Relaxed structures: Fd-3m C(111) on C2/m In2Ge2O7(010)

6 cells of C(111) on 1 of In2Ge2O7(010), with [01-1] along [001]; the film is strained by +0.8% and −2.7% in the plane and +0.2% along its normal. The learned potential PET-MAD placed the film on the substrate, for up to three pairs of terminations. DFT then relaxed up to 6 Å on each side of the interface, with the rest of the substrate held and the rest of the film rigid, and the same atoms of each slab alone.

The interface (C84Ge10H6In10O35), relaxed in r2SCAN+rVV10:
145
Lattice="4.9385 0 0 -1.428 6.5385 0 0 0 50.4" pbc="T T F"
O 0.713 1.854 7.022
O 2.793 4.686 7.018
In -0.715 3.272 7.233
O 2.47 0.001 8.101
Ge 1.623 1.478 8.486
Ge 1.888 5.064 8.486
O 2.998 2.545 8.782
O 0.512 3.999 8.784
O 0.666 1.473 9.969
O 2.844 5.066 9.968
In -0.714 3.271 10.383
In 4.938 0.001 11.326
O 3.551 1.701 11.611
O -0.042 4.838 11.612
O 1.216 0.591 13.046
Ge 2.546 1.733 13.046
O 1.755 3.269 13.046
Ge 0.964 4.805 13.046
O 2.294 5.948 13.046
O 3.518 1.696 14.51
O -0.007 4.842 14.51
In 0 0 14.751
In -0.714 3.269 15.746
O 0.707 1.573 15.987
O 2.804 4.966 15.987
O 2.469 0 17.451
Ge 1.678 1.536 17.451
O 3.009 2.679 17.451
O 0.502 3.86 17.451
Ge 1.832 5.003 17.451
O 0.707 1.573 18.914
O 2.804 4.966 18.914
In -0.714 3.269 19.155
In 0 0 20.15
O 3.518 1.696 20.391
O -0.007 4.842 20.391
O 1.216 0.591 21.855
Ge 2.546 1.733 21.855
O 1.755 3.269 21.855
Ge 0.964 4.805 21.855
O 2.294 5.948 21.855
O 3.543 1.668 23.302
O -0.036 4.868 23.306
In 0.007 0.007 23.588
In -0.666 3.248 24.435
O 0.671 1.456 25.032
O 2.93 5.203 25.146
O 3.094 2.583 26.025
O 0.563 3.926 25.991
Ge 1.75 1.564 26.404
Ge 1.737 5.134 26.404
O 2.317 0.007 26.909
In -0.704 3.406 27.613
O 1.085 2.158 27.977
O 2.405 4.544 27.974
C 1.186 2.189 29.434
C 3.655 2.236 29.43
C 2.332 4.445 29.434
C -0.126 4.39 29.48
C 0.01 0.034 29.565
C 2.48 0.043 29.649
C 3.704 0.77 29.774
C 1.226 0.747 29.924
C 2.403 2.944 29.909
C 1.08 5.134 29.945
C -0.074 2.934 29.996
C 3.568 5.137 29.961
C 3.689 0.733 31.547
C 1.226 0.75 31.541
C -0.064 2.917 31.523
C 2.39 2.937 31.496
C 1.097 5.096 31.529
C 3.559 5.101 31.523
C -0.027 1.47 32.024
C 2.441 1.479 32.015
C 1.144 3.65 32.036
C 3.614 3.651 32.025
C -0.157 5.831 32.03
C 2.308 5.83 32.028
C -0.025 1.475 33.575
C 2.444 1.475 33.575
C 1.145 3.654 33.575
C 3.614 3.654 33.575
C -0.154 5.834 33.575
C 2.315 5.834 33.575
C 0.02 0.023 34.091
C 2.489 0.023 34.091
C 1.19 2.202 34.091
C 3.659 2.202 34.091
C -0.109 4.382 34.091
C 2.36 4.382 34.091
C 0.018 0.022 35.634
C 2.487 0.022 35.634
C 1.188 2.201 35.634
C 3.657 2.201 35.634
C -0.111 4.381 35.634
C 2.358 4.381 35.634
C 1.233 0.749 36.15
C 3.702 0.749 36.15
C -0.066 2.929 36.15
C 2.403 2.929 36.15
C 1.104 5.108 36.15
C 3.573 5.108 36.15
C 1.231 0.748 37.693
C 3.7 0.748 37.693
C -0.068 2.928 37.693
C 2.401 2.928 37.693
C 1.102 5.107 37.693
C 3.571 5.107 37.693
C -0.023 1.476 38.209
C 2.446 1.476 38.209
C 1.147 3.655 38.209
C 3.616 3.655 38.209
C -0.152 5.835 38.209
C 2.317 5.835 38.209
C -0.019 1.479 39.748
C 2.45 1.479 39.748
C 1.151 3.659 39.748
C 3.62 3.659 39.748
C -0.148 5.838 39.748
C 2.321 5.838 39.748
C 0.027 0.029 40.261
C 2.497 0.029 40.261
C 1.198 2.208 40.261
C 3.667 2.208 40.261
C -0.102 4.388 40.261
C 2.368 4.388 40.261
C 0.031 0.031 41.804
C 2.5 0.031 41.804
C 1.201 2.21 41.804
C 3.67 2.21 41.804
C -0.098 4.39 41.804
C 2.371 4.39 41.804
C 1.249 0.761 42.289
C 3.719 0.761 42.289
C -0.05 2.94 42.289
C 2.419 2.94 42.289
C 1.12 5.12 42.289
C 3.59 5.12 42.289
H 1.256 0.762 43.39
H 3.725 0.762 43.39
H -0.044 2.941 43.39
H 2.426 2.941 43.39
H 1.127 5.121 43.39
H 3.596 5.121 43.39
